Relaxed structures from a DFT study of cyclo[C(CC)CCC(CH2)CHCH] adsorbed on Ru(10-15)

They can include metastable forms and reference structures, such as a clean host or a free molecule. Learned potentials proposed many of the starting structures, and made any amorphous part.

A slab (C9H4Ru80), relaxed in rev-vdW-DF2 with the first 40 atoms held:
93
Lattice="12.5651 0 0 -1.1695 10.7792 0 0 0 22.5" pbc="T T F"
Ru 6.883 0.747 6
Ru 6.591 3.442 6
Ru 6.299 6.136 6
Ru 6.006 8.831 6
Ru 0.308 0.034 6.134
Ru 0.016 2.728 6.134
Ru -0.276 5.423 6.134
Ru -0.569 8.118 6.134
Ru 4.544 1.856 6.804
Ru 4.252 4.551 6.804
Ru 3.96 7.246 6.804
Ru 3.667 9.941 6.804
Ru 10.535 1.143 6.937
Ru 10.242 3.838 6.937
Ru 9.95 6.533 6.937
Ru 9.657 9.227 6.937
Ru 2.498 0.271 7.607
Ru 2.205 2.966 7.607
Ru 1.913 5.661 7.607
Ru 1.621 8.355 7.607
Ru 8.196 2.252 7.741
Ru 7.903 4.947 7.741
Ru 7.611 7.642 7.741
Ru 7.318 10.337 7.741
Ru 0.159 1.381 8.411
Ru -0.134 4.075 8.411
Ru -0.426 6.77 8.411
Ru -0.718 9.465 8.411
Ru 6.149 0.667 8.544
Ru 5.857 3.362 8.544
Ru 5.564 6.057 8.544
Ru 5.272 8.752 8.544
Ru 10.385 2.49 9.214
Ru 10.092 5.185 9.214
Ru 9.8 7.88 9.214
Ru 9.508 10.574 9.214
Ru 3.81 1.777 9.348
Ru 3.518 4.471 9.348
Ru 3.225 7.166 9.348
Ru 2.933 9.861 9.348
Ru 8.333 0.914 10.02
Ru 8.042 3.596 10.018
Ru 7.734 6.298 10
Ru 7.458 8.984 10.014
Ru 1.761 0.186 10.12
Ru 1.478 2.876 10.114
Ru 1.183 5.571 10.12
Ru 0.894 8.275 10.122
Ru 5.994 1.991 10.804
Ru 5.691 4.73 10.793
Ru 5.414 7.41 10.801
Ru 5.107 10.103 10.789
Ru 11.404 6.689 10.944
Ru 11.985 1.294 10.952
Ru 11.704 3.997 10.955
Ru 11.089 9.372 10.964
Ru 3.937 0.421 11.637
Ru 3.649 3.114 11.639
Ru 3.344 5.822 11.642
Ru 9.343 5.09 11.687
Ru 3.05 8.52 11.652
Ru 8.757 10.455 11.687
Ru 9.63 2.402 11.76
Ru 9.046 7.831 11.762
Ru 1.582 1.544 12.34
Ru 1.352 4.186 12.337
Ru 1.008 6.913 12.335
Ru 0.675 9.6 12.351
Ru 7.212 3.493 12.546
Ru 6.638 8.943 12.477
Ru 7.65 0.83 12.616
Ru 6.905 6.221 12.585
Ru 11.651 5.375 13.13
Ru 11.347 8.027 13.117
Ru 10.993 10.719 13.126
Ru 5.293 1.938 13.241
Ru 11.992 2.628 13.175
Ru 4.996 4.627 13.239
C 8.789 6.443 13.239
Ru 4.708 7.346 13.242
Ru 4.44 10.045 13.233
C 8.88 3.21 13.705
C 9.168 1.807 13.79
C 9.749 5.624 13.852
C 9.757 4.237 14.298
C 10.357 1.357 14.546
H 8.738 10.016 14.606
C 9.552 10.739 14.723
C 10.873 3.77 15.066
C 11.152 2.375 15.198
H 10.185 10.534 15.602
H 11.437 4.481 15.677
H 11.902 2.059 15.928

A slab (C9H4Ru80), relaxed in rev-vdW-DF2 with the first 40 atoms held:
93
Lattice="12.5651 0 0 -1.1695 10.7792 0 0 0 22.5" pbc="T T F"
Ru 6.883 0.747 6
Ru 6.591 3.442 6
Ru 6.299 6.136 6
Ru 6.006 8.831 6
Ru 0.308 0.034 6.134
Ru 0.016 2.728 6.134
Ru -0.276 5.423 6.134
Ru -0.569 8.118 6.134
Ru 4.544 1.856 6.804
Ru 4.252 4.551 6.804
Ru 3.96 7.246 6.804
Ru 3.667 9.941 6.804
Ru 10.535 1.143 6.937
Ru 10.242 3.838 6.937
Ru 9.95 6.533 6.937
Ru 9.657 9.227 6.937
Ru 2.498 0.271 7.607
Ru 2.205 2.966 7.607
Ru 1.913 5.661 7.607
Ru 1.621 8.355 7.607
Ru 8.196 2.252 7.741
Ru 7.903 4.947 7.741
Ru 7.611 7.642 7.741
Ru 7.318 10.337 7.741
Ru 0.159 1.381 8.411
Ru -0.134 4.075 8.411
Ru -0.426 6.77 8.411
Ru -0.718 9.465 8.411
Ru 6.149 0.667 8.544
Ru 5.857 3.362 8.544
Ru 5.564 6.057 8.544
Ru 5.272 8.752 8.544
Ru 10.385 2.49 9.214
Ru 10.092 5.185 9.214
Ru 9.8 7.88 9.214
Ru 9.508 10.574 9.214
Ru 3.81 1.777 9.348
Ru 3.518 4.471 9.348
Ru 3.225 7.166 9.348
Ru 2.933 9.861 9.348
Ru 8.328 0.905 10.022
Ru 8.036 3.599 10.011
Ru 7.747 6.296 10.019
Ru 7.455 9 10.008
Ru 1.767 0.197 10.117
Ru 1.482 2.894 10.13
Ru 1.176 5.579 10.113
Ru 0.89 8.271 10.11
Ru 5.997 2.02 10.795
Ru 5.702 4.709 10.792
Ru 5.4 7.36 10.787
Ru 5.101 10.141 10.795
Ru 11.988 1.276 10.952
Ru 11.701 3.981 10.967
Ru 11.386 6.677 10.953
Ru 11.103 9.378 10.955
Ru 3.928 0.437 11.638
Ru 3.348 5.806 11.628
Ru 3.051 8.504 11.633
Ru 3.651 3.118 11.665
Ru 9.349 5.08 11.7
Ru 9.031 7.789 11.734
Ru 9.636 2.46 11.75
Ru 8.777 10.493 11.796
Ru 1.589 1.544 12.345
Ru 1.323 4.261 12.344
Ru 0.995 6.912 12.335
Ru 0.74 9.63 12.332
Ru 7.244 3.541 12.481
Ru 6.507 8.858 12.5
Ru 7.582 0.784 12.61
Ru 7.091 6.213 12.622
Ru 11.857 2.621 13.142
Ru 11.612 5.363 13.144
Ru 11.426 8.049 13.121
Ru 11.12 10.696 13.148
Ru 5.332 1.938 13.237
Ru 5.036 4.644 13.229
Ru 4.675 7.309 13.238
Ru 4.379 10.019 13.244
C 10.234 1.491 13.447
C 9.358 0.418 13.739
C 8.084 8.704 13.681
C 8.556 7.37 13.785
C 8.738 9.905 14.155
C 9.788 7.145 14.556
H 9.55 5.017 14.844
C 10.313 5.805 14.817
C 9.992 9.702 14.86
C 10.452 8.331 15.071
H 10.314 10.455 15.591
H 11.015 5.747 15.665
H 11.224 8.183 15.834

A slab (C9H4Ru80), relaxed in rev-vdW-DF2 with the first 40 atoms held:
93
Lattice="12.5651 0 0 -1.1695 10.7792 0 0 0 22.5" pbc="T T F"
Ru 6.883 0.747 6
Ru 6.591 3.442 6
Ru 6.299 6.136 6
Ru 6.006 8.831 6
Ru 0.308 0.034 6.134
Ru 0.016 2.728 6.134
Ru -0.276 5.423 6.134
Ru -0.569 8.118 6.134
Ru 4.544 1.856 6.804
Ru 4.252 4.551 6.804
Ru 3.96 7.246 6.804
Ru 3.667 9.941 6.804
Ru 10.535 1.143 6.937
Ru 10.242 3.838 6.937
Ru 9.95 6.533 6.937
Ru 9.657 9.227 6.937
Ru 2.498 0.271 7.607
Ru 2.205 2.966 7.607
Ru 1.913 5.661 7.607
Ru 1.621 8.355 7.607
Ru 8.196 2.252 7.741
Ru 7.903 4.947 7.741
Ru 7.611 7.642 7.741
Ru 7.318 10.337 7.741
Ru 0.159 1.381 8.411
Ru -0.134 4.075 8.411
Ru -0.426 6.77 8.411
Ru -0.718 9.465 8.411
Ru 6.149 0.667 8.544
Ru 5.857 3.362 8.544
Ru 5.564 6.057 8.544
Ru 5.272 8.752 8.544
Ru 10.385 2.49 9.214
Ru 10.092 5.185 9.214
Ru 9.8 7.88 9.214
Ru 9.508 10.574 9.214
Ru 3.81 1.777 9.348
Ru 3.518 4.471 9.348
Ru 3.225 7.166 9.348
Ru 2.933 9.861 9.348
Ru 8.335 0.902 10.014
Ru 8.039 3.607 10.014
Ru 7.753 6.286 10.015
Ru 7.453 8.994 10.021
Ru 1.767 0.189 10.119
Ru 1.472 2.883 10.121
Ru 1.188 5.585 10.128
Ru 0.882 8.277 10.117
Ru 5.979 2.028 10.788
Ru 5.708 4.713 10.806
Ru 5.41 7.394 10.79
Ru 5.123 10.079 10.808
Ru 11.992 1.283 10.942
Ru 11.681 3.991 10.932
Ru 11.398 6.682 10.957
Ru 11.102 9.381 10.958
Ru 3.933 0.416 11.638
Ru 3.63 3.12 11.649
Ru 3.06 8.507 11.634
Ru 9.56 2.433 11.72
Ru 3.343 5.811 11.654
Ru 9.054 7.764 11.683
Ru 9.334 5.101 11.795
Ru 8.748 10.483 11.762
Ru 1.614 1.514 12.339
Ru 1.28 4.227 12.338
Ru 1.021 6.952 12.341
Ru 0.69 9.629 12.346
Ru 7.504 0.789 12.544
Ru 7.225 3.516 12.493
Ru 6.945 6.206 12.48
Ru 6.76 8.89 12.606
Ru 11.889 2.65 13.104
Ru 11.621 5.352 13.128
Ru 11.307 8.015 13.13
Ru 5.287 1.922 13.233
Ru 5.002 4.637 13.239
Ru 4.735 7.337 13.229
Ru 4.409 10.014 13.243
Ru 11.095 10.726 13.18
C 10.123 4.087 13.544
C 9.144 0.412 13.72
C 9.786 2.779 13.78
C 8.296 9.805 13.79
C 9.975 1.462 14.315
H 9.094 7.265 14.62
C 9.498 9.393 14.551
C 9.891 8.007 14.738
C 11.108 1.046 15.091
C 10.253 10.437 15.213
H 10.529 7.817 15.617
H 11.661 1.771 15.696
H 11.017 10.14 15.936
